Relaxed structures: Im-3m Ta(111) on C2/m Ga4GeO8(20-1)

4 cells of Ta(111) on 3 of Ga4GeO8(20-1), with [10-1] along [132]; the film is strained by −3.2% and −4.3% in the plane and +3.9% along its normal. The learned potential PET-MAD placed the film on the substrate, for up to three pairs of terminations. DFT then relaxed up to 6 Å on each side of the interface, with the rest of the substrate held and the rest of the film rigid, and the same atoms of each slab alone.

The interface (Ga36Ge9O72Ta52), relaxed in r2SCAN+rVV10:
169
Lattice="-4.5107 -7.7177 0 4.5107 -7.7177 0 0 0 44.8" pbc="T T F"
O -0.001 -14.334 6.597
O -1.504 -6.616 6.597
O 1.503 -6.616 6.597
Ga -3.007 -6.803 7.475
Ga 0 -6.804 7.475
Ga 3.007 -6.804 7.475
O -3.01 -8.342 8.626
O -0.003 -8.342 8.626
O 3.004 -8.342 8.626
O -3.008 -5.354 8.83
O 0 -5.354 8.83
O 3.007 -5.354 8.83
O -1.505 -10.583 8.951
O 1.502 -10.583 8.951
O -0.002 -2.865 8.951
Ga -0.002 -11.781 9.052
Ga -1.506 -4.063 9.052
Ga 1.501 -4.063 9.052
Ge -1.506 -8.848 9.688
Ge 1.501 -8.848 9.688
Ge -0.003 -1.131 9.688
O -0.002 -14.899 10.513
O -1.505 -7.181 10.513
O 1.502 -7.181 10.513
Ga -3.009 -6.054 10.774
Ga -0.002 -6.055 10.774
Ga 3.005 -6.055 10.774
O 0 -12.323 10.918
O -3.009 -9.399 10.851
O -0.002 -9.399 10.851
O 3.005 -9.399 10.851
O -1.503 -4.606 10.918
O 1.504 -4.606 10.918
Ga 0 -10.81 12.027
Ga -1.504 -3.092 12.027
Ga 1.504 -3.092 12.027
O -3.007 -6.182 12.716
O 0 -6.182 12.716
O 3.007 -6.182 12.716
O -1.504 -10.862 13.048
O 1.504 -10.862 13.048
O 0 -3.144 13.048
Ga 0 -13.988 13.742
Ga -1.504 -6.27 13.742
Ga 1.504 -6.27 13.742
O -1.504 -7.814 14.752
O 1.504 -7.814 14.752
O 0 -0.096 14.752
O 0 -12.497 14.879
O -1.504 -4.779 14.879
O 1.504 -4.779 14.879
Ga -1.504 -11.126 14.974
Ga 1.504 -11.126 14.974
Ga 0 -3.408 14.974
O -3.007 -9.976 15.292
O 0 -9.976 15.292
O 3.007 -9.976 15.292
Ge -3.007 -8.254 15.916
Ge 0 -8.254 15.916
Ge 3.007 -8.254 15.916
O -3.007 -6.532 16.539
O 0 -6.532 16.539
O 3.007 -6.532 16.539
Ga 0 -13.1 16.858
Ga -1.504 -5.382 16.858
Ga 1.504 -5.382 16.858
O -1.504 -11.728 16.953
O 1.504 -11.728 16.953
O 0 -4.011 16.953
O -1.504 -8.694 17.08
O 1.504 -8.694 17.08
O 0 -0.976 17.08
Ga -1.504 -10.237 18.09
Ga 1.504 -10.237 18.09
Ga 0 -2.52 18.09
O 0 -13.363 18.784
O -1.504 -5.646 18.784
O 1.504 -5.646 18.784
O 0 -10.326 19.116
O -1.504 -2.608 19.116
O 1.504 -2.608 19.116
Ga -3.009 -5.676 19.803
Ga 0.002 -5.699 19.802
Ga 3.008 -5.686 19.806
O -1.476 -11.894 20.928
O 1.487 -11.881 20.924
O 0.003 -4.188 20.92
O -2.998 -7.104 20.955
O 0.014 -7.1 20.981
O 3.01 -7.103 20.968
Ga -1.497 -2.725 21.043
Ga 1.517 -2.727 21.049
Ga 0.003 -10.436 21.071
O -1.494 -9.308 21.294
O 1.51 -9.316 21.331
O 0.01 -1.601 21.291
Ge 0.021 -15.351 22.094
Ge -1.492 -7.639 22.122
Ge 1.513 -7.658 22.156
O 0.02 -13.617 22.838
Ga -1.483 -12.427 22.812
Ga 1.496 -12.409 22.8
O -1.514 -5.901 22.85
Ga 0.01 -4.736 22.79
O 1.522 -5.923 22.892
O -1.513 -3.41 22.973
O 1.538 -3.409 22.962
O -0.009 -11.109 23.107
O -2.998 -8.166 23.179
O -0.025 -8.141 23.202
O 3.078 -8.144 23.177
Ga 3.314 -9.686 24.244
Ga -3.003 -9.684 24.353
Ga -0.254 -9.587 24.484
O 1.558 -9.446 24.974
O 0.052 -14.705 25.88
Ta 0.104 -3.49 26.061
O -0.5 -5.4 26.171
Ta 0.062 -12.995 26.733
Ta -1.841 -9.676 26.793
Ta 2.188 -9.732 26.791
Ta -0.072 -7.15 27.172
Ta 0.087 -0.568 27.302
Ta -1.943 -4.697 27.648
Ta 2.269 -4.466 27.791
Ta 0.169 -10.744 28.543
Ta 2.381 -7.123 28.608
Ta -2.243 -7.195 28.674
Ta 0.094 -3.121 28.732
Ta 0.099 -13.456 29.526
Ta 0.108 -5.792 29.642
Ta -2.148 -9.651 29.672
Ta 2.391 -9.623 29.667
Ta 0.111 -8.344 30.577
Ta -2.174 -4.497 30.62
Ta 2.406 -4.472 30.625
Ta 0.086 -0.61 30.6
Ta 0.125 -10.897 31.63
Ta -2.151 -7.073 31.645
Ta 2.343 -7.041 31.626
Ta 0.108 -3.212 31.65
Ta 0.11 -13.489 32.614
Ta -2.145 -9.631 32.614
Ta 2.365 -9.631 32.614
Ta 0.11 -5.772 32.614
Ta 0.11 -8.349 33.594
Ta -2.145 -4.49 33.594
Ta 2.365 -4.49 33.594
Ta 0.11 -0.631 33.594
Ta 0.11 -10.924 34.6
Ta -2.146 -7.065 34.6
Ta 2.365 -7.065 34.6
Ta 0.11 -3.206 34.6
Ta 0.111 -13.502 35.532
Ta -2.144 -9.643 35.532
Ta 2.366 -9.643 35.532
Ta 0.111 -5.784 35.532
Ta 0.114 -8.356 36.655
Ta -2.142 -4.497 36.655
Ta 2.369 -4.497 36.655
Ta 0.114 -0.638 36.655
Ta 0.112 -10.932 37.448
Ta -2.143 -7.074 37.448
Ta 2.367 -7.074 37.448
Ta 0.112 -3.215 37.448
Ta 0.107 -13.511 38.28
Ta -2.148 -9.652 38.28
Ta 2.363 -9.652 38.28
Ta 0.107 -5.794 38.28

The strained slab of Im-3m Ta(111) alone (Ta52), relaxed in r2SCAN+rVV10:
52
Lattice="-4.5107 -7.7177 0 4.5107 -7.7177 0 0 0 25.6" pbc="T T F"
Ta 0.139 -13.124 7.131
Ta -2.116 -9.265 7.131
Ta 2.394 -9.265 7.131
Ta 0.139 -5.406 7.131
Ta 0.139 -7.986 7.911
Ta -2.116 -4.128 7.911
Ta 2.394 -4.128 7.911
Ta 0.139 -0.269 7.911
Ta 0.139 -10.547 8.733
Ta -2.116 -6.688 8.733
Ta 2.394 -6.688 8.733
Ta 0.139 -2.829 8.733
Ta 0.139 -13.149 9.861
Ta -2.116 -9.29 9.861
Ta 2.394 -9.29 9.861
Ta 0.139 -5.431 9.861
Ta 0.139 -8.009 10.783
Ta -2.116 -4.15 10.783
Ta 2.394 -4.15 10.783
Ta 0.139 -0.291 10.783
Ta 0.139 -10.581 11.776
Ta -2.116 -6.722 11.776
Ta 2.394 -6.722 11.776
Ta 0.139 -2.864 11.776
Ta 0.14 -13.196 12.797
Ta -2.116 -9.337 12.797
Ta 2.395 -9.337 12.797
Ta 0.14 -5.478 12.797
Ta 0.139 -8.055 13.777
Ta -2.116 -4.196 13.777
Ta 2.395 -4.196 13.777
Ta 0.139 -0.337 13.777
Ta 0.139 -10.63 14.783
Ta -2.116 -6.772 14.783
Ta 2.394 -6.772 14.783
Ta 0.139 -2.913 14.783
Ta 0.141 -13.209 15.715
Ta -2.115 -9.35 15.715
Ta 2.396 -9.35 15.715
Ta 0.141 -5.491 15.715
Ta 0.143 -8.062 16.838
Ta -2.112 -4.204 16.838
Ta 2.398 -4.204 16.838
Ta 0.143 -0.345 16.838
Ta 0.142 -10.639 17.631
Ta -2.114 -6.78 17.631
Ta 2.397 -6.78 17.631
Ta 0.142 -2.921 17.631
Ta 0.137 -13.218 18.463
Ta -2.118 -9.359 18.463
Ta 2.392 -9.359 18.463
Ta 0.137 -5.5 18.463
